Relaxed structures: I4/mcm W5Si3(110) on Fm-3m Au(110)

2 cells of W5Si3(110) on 6 of Au(110), with [001] along [1-1-2]; the film is strained by +5.0% and +2.2% in the plane and −2.4% along its normal. The learned potential PET-MAD placed the film on the substrate, for up to three pairs of terminations. DFT then relaxed up to 6 Å on each side of the interface, with the rest of the substrate held and the rest of the film rigid, and the same atoms of each slab alone.

The interface (48 Au, 24 Si and 40 W atoms), relaxed in r2SCAN+rVV10:
112
Lattice="2.9074 4.1116 0 -11.6294 8.2232 0 0 0 38.4" pbc="T T F"
Au -1.448 2.052 7.143
Au -7.262 6.164 7.143
Au -4.355 6.164 7.143
Au -1.447 6.164 7.143
Au -10.17 10.275 7.143
Au -7.262 10.275 7.143
Au -5.81 4.108 8.402
Au -2.903 4.108 8.402
Au 0.005 4.108 8.402
Au -11.625 8.22 8.402
Au -8.717 8.22 8.402
Au -5.81 8.22 8.402
Au -1.45 2.054 9.986
Au -7.264 6.166 9.986
Au -4.357 6.166 9.986
Au -1.45 6.166 9.986
Au -10.172 10.278 9.986
Au -7.264 10.278 9.986
Au 0.002 0.001 11.4
Au -5.813 4.112 11.4
Au -2.906 4.112 11.4
Au 0.002 4.112 11.4
Au -8.72 8.224 11.4
Au -5.813 8.224 11.4
Au 1.44 2.052 12.794
Au -7.208 6.15 12.836
Au -1.516 2.012 12.864
Au -1.486 6.115 12.912
Au -4.335 6.206 12.905
Au -7.203 10.345 12.87
Au -2.939 4.025 14.247
Au -8.533 8.303 14.17
Au 2.774 4.148 14.298
Au -0.129 3.954 14.385
Au -5.724 4.158 14.386
Au -5.697 8.247 14.426
Au -10.124 10.142 15.562
Au -7.195 6.202 15.679
Au -7.123 10.618 15.746
Au -1.874 1.88 15.846
Au -3.958 6.138 15.799
Au -4.242 3.266 16.717
Au -1.657 4.595 16.726
Au -8.318 8.467 16.945
Au 2.53 4.063 17.192
Au -3.695 8.514 17.654
Au 0.261 2.584 17.838
Au -5.589 6.78 17.887
Si -3.038 3.576 18.896
Si -7.537 9.79 18.901
W -2.689 6.31 19.044
W -0.476 4.917 19.099
W -8.023 6.82 19.1
W -10.075 8.433 19.078
W -9.461 11.16 19.946
W -1.229 2.112 20.015
W -5.014 4.922 19.968
W -5.546 8.462 19.996
Si -3.662 7.018 21.233
Si 0.305 4.198 21.313
W -2.37 4.587 21.32
Si -6.943 6.29 21.262
W -0.956 6.665 21.318
W -8.229 8.699 21.297
Si -10.931 9.078 21.292
W -6.789 10.766 21.359
W -1.132 2.12 22.627
W -5.123 4.998 22.584
W -5.463 8.319 22.605
W -9.498 11.148 22.609
Si -3.13 3.56 23.561
W -0.484 4.766 23.624
W -2.861 6.469 23.588
W -7.736 6.838 23.602
W -10.129 8.529 23.618
Si -7.511 9.696 23.563
Si 0.512 2.535 24.607
Si 1.968 4.59 24.611
Si -5.3 6.646 24.611
Si -3.849 8.703 24.607
W -1.932 2.72 25.585
W -4.313 4.403 25.585
W -6.293 8.888 25.585
W -8.674 10.57 25.585
Si -1.669 5.615 25.68
Si -8.938 7.671 25.68
W 0.373 4.175 26.608
W -6.896 6.231 26.608
W -3.705 7.061 26.608
W -10.973 9.117 26.608
Si -1.16 2.17 27.939
W -2.404 4.582 27.868
Si -5.088 4.947 27.935
W -0.939 6.649 27.871
Si -5.521 8.337 27.939
W -8.208 8.705 27.871
W -6.765 10.75 27.868
Si -9.449 11.115 27.935
W 0.288 4.236 29.302
W -6.981 6.292 29.302
W -3.624 7.004 29.298
W -10.893 9.06 29.298
W -1.972 2.752 30.218
W -4.275 4.381 30.214
Si -1.675 5.611 30.223
Si -8.943 7.667 30.223
W -6.333 8.919 30.218
W -8.636 10.548 30.214
Si 0.508 2.537 31.254
Si 1.967 4.589 31.253
Si -5.302 6.645 31.253
Si -3.853 8.704 31.254

The strained slab of I4/mcm W5Si3(110) alone (24 Si and 40 W atoms), relaxed in r2SCAN+rVV10:
64
Lattice="2.9074 4.1116 0 -11.6294 8.2232 0 0 0 25.6" pbc="T T F"
Si -3.115 3.535 6.566
Si -7.476 9.701 6.566
W -0.641 4.869 6.85
W -2.687 6.316 6.848
W -7.909 6.924 6.849
W -9.954 8.371 6.848
W -1.158 2.151 7.713
W -5.071 4.918 7.712
W -5.518 8.318 7.713
W -9.431 11.085 7.712
Si 0.336 4.178 8.969
W -2.386 4.565 9.025
Si -6.932 6.234 8.969
W -0.936 6.616 9.025
Si -3.658 7.003 8.97
W -8.204 8.672 9.025
Si -10.926 9.058 8.97
W -6.747 10.732 9.025
W -1.1 2.109 10.304
W -5.131 4.961 10.304
W -5.461 8.276 10.304
W -9.492 11.129 10.304
Si -3.116 3.535 11.268
W -0.459 4.742 11.3
W -2.864 6.441 11.301
W -7.728 6.797 11.3
W -10.132 8.497 11.301
Si -7.477 9.702 11.268
Si 0.519 2.509 12.314
Si 1.974 4.564 12.318
Si -5.294 6.62 12.318
Si -3.842 8.676 12.314
W -1.926 2.694 13.293
W -4.307 4.377 13.293
W -6.287 8.861 13.293
W -8.668 10.544 13.293
Si -1.663 5.589 13.388
Si -8.932 7.645 13.388
W 0.379 4.149 14.315
W -6.89 6.205 14.315
W -3.698 7.035 14.316
W -10.967 9.09 14.316
Si -1.153 2.143 15.646
W -2.397 4.556 15.575
Si -5.082 4.921 15.643
W -0.933 6.623 15.579
Si -5.514 8.311 15.646
W -8.201 8.679 15.579
W -6.758 10.724 15.575
Si -9.443 11.088 15.643
W 0.294 4.21 17.01
W -6.974 6.265 17.01
W -3.618 6.978 17.006
W -10.886 9.034 17.006
W -1.966 2.725 17.925
W -4.268 4.355 17.921
Si -1.668 5.585 17.93
Si -8.937 7.641 17.93
W -6.327 8.893 17.925
W -8.629 10.522 17.921
Si 0.514 2.511 18.962
Si 1.973 4.563 18.96
Si -5.295 6.619 18.96
Si -3.846 8.678 18.962

The interface (48 Au, 24 Si and 40 W atoms), relaxed in r2SCAN+rVV10:
112
Lattice="2.9074 4.1116 0 -11.6294 8.2232 0 0 0 38.4" pbc="T T F"
Au -1.448 2.052 7.035
Au -7.262 6.164 7.035
Au -4.355 6.164 7.035
Au -1.447 6.164 7.035
Au -10.17 10.275 7.035
Au -7.262 10.275 7.035
Au -5.81 4.108 8.293
Au -2.903 4.108 8.293
Au 0.005 4.108 8.293
Au -11.625 8.22 8.293
Au -8.717 8.22 8.293
Au -5.81 8.22 8.293
Au -1.45 2.054 9.877
Au -7.264 6.166 9.877
Au -4.357 6.166 9.877
Au -1.45 6.166 9.877
Au -10.172 10.278 9.877
Au -7.264 10.278 9.877
Au 0.002 0.001 11.292
Au -5.813 4.112 11.292
Au -2.906 4.112 11.292
Au 0.002 4.112 11.292
Au -8.72 8.224 11.292
Au -5.813 8.224 11.292
Au -1.46 2.024 12.694
Au -1.512 6.183 12.691
Au -10.15 10.247 12.702
Au -7.264 6.212 12.814
Au -4.407 6.215 12.768
Au -7.236 10.265 12.756
Au -2.984 4.064 14.089
Au -0.073 4.099 14.091
Au -8.714 12.276 14.16
Au -5.875 4.192 14.26
Au -8.675 8.242 14.271
Au -5.752 8.314 14.302
Au -1.471 1.943 15.532
Au 1.306 2.077 15.525
Au -1.604 6.106 15.52
Au -4.366 6.17 15.725
Au -7.204 10.322 15.655
Au -7.09 6.435 15.91
Au -2.931 3.918 16.878
Au -0.147 4.101 16.936
Au 2.754 3.894 17.105
Au -2.957 8.172 17.132
Au -9.017 8.615 17.178
Au -5.835 9.901 18.042
Si -7 7.748 18.158
Si 0.021 6.038 18.39
Si -3.599 6.862 19.16
Si -10.901 9.147 19.162
W 1.055 3.721 19.344
W -3.952 4.13 19.349
W -8.422 10.381 19.323
W -6.131 5.64 19.36
W -1.164 2.318 20.225
W -1.697 5.488 20.225
W -8.933 7.708 20.181
W -5.529 8.288 20.241
Si -7.416 9.74 21.518
Si -3.102 3.511 21.579
Si 0.232 4.279 21.584
W -4.367 5.944 21.614
Si -7.08 6.294 21.552
W -2.888 7.972 21.561
W -10.121 10.072 21.588
W -8.704 12.161 21.555
W -1.259 2.247 22.879
W -1.603 5.551 22.877
W -8.852 7.613 22.852
W -5.649 8.425 22.866
Si -3.605 7.004 23.814
Si -10.878 9.034 23.808
W 1.013 3.713 23.892
W -3.876 4.088 23.894
W -6.256 5.768 23.892
W -8.238 10.256 23.894
Si -1.432 3.9 24.867
Si 0.02 5.956 24.863
Si -7.248 8.012 24.863
Si -5.793 10.067 24.867
W -0.444 1.657 25.841
W -2.424 6.141 25.842
W -4.805 7.824 25.841
W -9.692 8.197 25.842
Si -5.069 4.925 25.936
Si -9.43 11.092 25.936
W -3.037 3.482 26.871
W 0.173 4.316 26.87
W -7.095 6.372 26.87
W -7.398 9.649 26.871
W -4.303 5.922 28.144
W -2.929 8.039 28.135
W -10.198 10.094 28.135
W -8.664 12.089 28.144
Si -1.223 2.216 28.169
Si -1.647 5.571 28.17
Si -8.915 7.627 28.17
Si -5.584 8.384 28.169
W -3.179 3.391 29.557
W 0.313 4.404 29.556
W -6.955 6.46 29.556
W -7.54 9.559 29.557
W -0.38 1.664 30.394
W -2.49 6.151 30.391
W -4.741 7.831 30.394
W -9.758 8.207 30.391
Si -5.077 4.912 30.509
Si -9.438 11.08 30.509
Si -1.438 3.904 31.306
Si -5.799 10.071 31.306

The strained slab of I4/mcm W5Si3(110) alone (24 Si and 40 W atoms), relaxed in r2SCAN+rVV10:
64
Lattice="2.9074 4.1116 0 -11.6294 8.2232 0 0 0 25.92" pbc="T T F"
Si 0.009 5.955 6.596
Si -7.26 8.011 6.596
Si -3.626 6.98 7.279
Si -10.894 9.037 7.278
W 1.086 3.717 7.477
W -3.975 4.083 7.478
W -6.182 5.774 7.477
W -8.336 10.25 7.478
W -1.121 2.355 8.299
W -1.768 5.441 8.299
W -9.036 7.497 8.299
W -5.482 8.522 8.299
Si -3.086 3.539 9.674
Si 0.196 4.256 9.674
W -4.409 5.997 9.668
Si -7.072 6.311 9.674
W -2.841 7.965 9.666
Si -7.447 9.707 9.674
W -10.109 10.022 9.667
W -8.77 12.165 9.667
W -1.262 2.258 10.961
W -1.627 5.539 10.962
W -8.895 7.594 10.962
W -5.623 8.425 10.961
Si -3.624 6.983 11.905
Si -10.893 9.038 11.905
W 1.001 3.711 11.984
W -3.888 4.087 11.986
W -6.267 5.767 11.984
W -8.249 10.254 11.986
Si -1.443 3.898 12.959
Si 0.009 5.955 12.954
Si -7.26 8.01 12.954
Si -5.804 10.065 12.959
W -0.456 1.655 13.933
W -2.435 6.14 13.933
W -4.817 7.822 13.933
W -9.704 8.195 13.933
Si -5.08 4.923 14.028
Si -9.441 11.091 14.028
W -3.048 3.48 14.963
W 0.162 4.315 14.961
W -7.106 6.371 14.961
W -7.409 9.648 14.963
W -4.315 5.92 16.235
W -2.941 8.037 16.227
W -10.209 10.093 16.227
W -8.676 12.087 16.235
Si -1.234 2.215 16.261
Si -1.658 5.569 16.262
Si -8.927 7.625 16.262
Si -5.595 8.382 16.261
W -3.19 3.39 17.649
W 0.302 4.403 17.648
W -6.967 6.459 17.648
W -7.551 9.557 17.649
W -0.391 1.662 18.486
W -2.501 6.149 18.483
W -4.752 7.83 18.486
W -9.77 8.205 18.483
Si -5.089 4.911 18.6
Si -9.45 11.078 18.6
Si -1.449 3.902 19.398
Si -5.811 10.069 19.398

The interface (48 Au, 24 Si and 40 W atoms), relaxed in r2SCAN+rVV10:
112
Lattice="2.9074 4.1116 0 -11.6294 8.2232 0 0 0 38.4" pbc="T T F"
Au -1.448 2.052 7.216
Au -7.262 6.164 7.216
Au -4.355 6.164 7.216
Au -1.447 6.164 7.216
Au -10.17 10.275 7.216
Au -7.262 10.275 7.216
Au -5.81 4.108 8.475
Au -2.903 4.108 8.475
Au 0.005 4.108 8.475
Au -11.625 8.22 8.475
Au -8.717 8.22 8.475
Au -5.81 8.22 8.475
Au -1.45 2.054 10.059
Au -7.264 6.166 10.059
Au -4.357 6.166 10.059
Au -1.45 6.166 10.059
Au -10.172 10.278 10.059
Au -7.264 10.278 10.059
Au 0.002 0.001 11.473
Au -5.813 4.112 11.473
Au -2.906 4.112 11.473
Au 0.002 4.112 11.473
Au -8.72 8.224 11.473
Au -5.813 8.224 11.473
Au -1.451 2.065 12.9
Au -7.245 6.166 12.926
Au -1.512 6.16 12.905
Au -10.156 10.295 12.898
Au -7.249 10.334 12.932
Au -4.372 6.137 12.964
Au -0.008 4.164 14.316
Au -5.78 8.253 14.277
Au -3.005 4.009 14.355
Au -11.577 8.279 14.389
Au -8.657 8.336 14.4
Au -2.967 8.177 14.516
Au -1.322 2.045 15.777
Au 1.461 2.181 15.778
Au -1.664 6.007 15.794
Au -7.189 6.293 15.82
Au -7.197 10.489 15.838
Au -4.42 6.041 16.03
Au -5.703 8.375 17.018
Au 0.117 4.241 17.147
Au -3.063 3.749 17.168
Au -8.879 8.596 17.312
Au -2.947 8.132 17.624
Au -8.732 12.001 17.667
Si -0.022 5.958 18.911
Si -7.213 7.84 18.867
Si -5.809 9.969 18.88
Si -1.452 3.872 18.971
Si -3.702 6.902 19.719
Si -10.858 9.044 19.713
W 1.084 3.59 19.846
W -4.021 4.141 19.843
W -8.322 10.162 19.821
W -6.247 5.673 19.889
W -1.209 2.127 20.781
W -1.73 5.59 20.79
W -8.96 7.596 20.82
W -5.643 8.283 20.84
Si -3.155 3.489 22.123
Si 0.209 4.213 22.124
W -2.953 7.947 22.13
Si -7.524 9.655 22.133
W -10.193 10.021 22.149
W -8.726 12.08 22.111
W -4.391 5.894 22.16
Si -7.08 6.248 22.156
W -1.345 2.206 23.444
W -1.602 5.487 23.448
W -8.89 7.544 23.444
W -5.697 8.37 23.463
Si -3.656 6.928 24.377
Si -10.924 8.984 24.377
W 0.972 3.656 24.47
W -3.917 4.032 24.471
W -6.296 5.712 24.47
W -8.278 10.199 24.471
Si -1.472 3.843 25.444
Si -0.02 5.9 25.44
Si -7.289 7.956 25.44
Si -5.833 10.011 25.444
W -0.486 1.604 26.417
W -2.462 6.085 26.421
W -4.847 7.772 26.417
W -9.73 8.14 26.421
Si -5.11 4.867 26.483
Si -9.471 11.034 26.483
W -3.092 3.446 27.454
W 0.15 4.24 27.451
W -7.119 6.296 27.451
W -7.453 9.614 27.454
Si -1.302 2.172 28.75
W -4.383 5.895 28.713
W -2.929 7.957 28.713
Si -5.663 8.339 28.75
W -10.198 10.013 28.713
W -8.744 12.062 28.713
Si -1.647 5.503 28.753
Si -8.916 7.559 28.753
W -3.194 3.524 30.064
W 0.253 4.168 30.063
W -7.016 6.223 30.063
W -7.555 9.691 30.064
W -0.323 1.487 30.881
W -2.638 6.209 30.878
W -4.684 7.655 30.881
W -9.906 8.264 30.878
Si -5.109 4.868 31.123
Si -9.47 11.035 31.123

The strained slab of I4/mcm W5Si3(110) alone (24 Si and 40 W atoms), relaxed in r2SCAN+rVV10:
64
Lattice="2.9074 4.1116 0 -11.6294 8.2232 0 0 0 25.6" pbc="T T F"
Si -1.48 3.859 6.702
Si -0.027 5.915 6.702
Si -7.295 7.971 6.703
Si -5.841 10.027 6.701
Si -3.661 6.942 7.585
Si -10.928 9 7.585
W 1.015 3.637 7.719
W -3.976 4.082 7.719
W -6.254 5.693 7.719
W -8.337 10.25 7.719
W -1.249 2.154 8.635
W -1.712 5.564 8.635
W -8.981 7.62 8.635
W -5.609 8.322 8.635
Si -3.156 3.502 9.973
Si 0.194 4.215 9.973
W -4.385 5.919 9.987
Si -7.074 6.271 9.973
W -2.936 7.965 9.988
Si -7.517 9.669 9.973
W -10.205 10.021 9.988
W -8.746 12.087 9.987
W -1.347 2.224 11.276
W -1.615 5.495 11.277
W -8.883 7.551 11.277
W -5.708 8.391 11.276
Si -3.662 6.943 12.215
Si -10.931 8.999 12.215
W 0.966 3.671 12.308
W -3.923 4.047 12.309
W -6.302 5.727 12.308
W -8.284 10.214 12.309
Si -1.478 3.858 13.282
Si -0.026 5.915 13.278
Si -7.295 7.971 13.278
Si -5.839 10.025 13.282
W -0.492 1.619 14.255
Si -5.116 4.882 14.322
W -2.468 6.099 14.259
W -4.853 7.787 14.255
W -9.736 8.155 14.259
Si -9.477 11.049 14.322
W -3.098 3.461 15.292
W 0.143 4.255 15.289
W -7.125 6.311 15.289
W -7.459 9.629 15.292
Si -1.308 2.187 16.588
Si -1.654 5.518 16.591
W -4.39 5.91 16.552
Si -8.922 7.574 16.591
W -2.936 7.972 16.552
Si -5.669 8.354 16.588
W -10.204 10.028 16.552
W -8.751 12.077 16.552
W -3.2 3.539 17.902
W 0.246 4.182 17.901
W -7.022 6.238 17.901
W -7.561 9.706 17.902
W -0.329 1.502 18.719
W -2.644 6.224 18.716
W -4.69 7.67 18.719
W -9.912 8.279 18.716
Si -5.116 4.883 18.962
Si -9.477 11.05 18.962
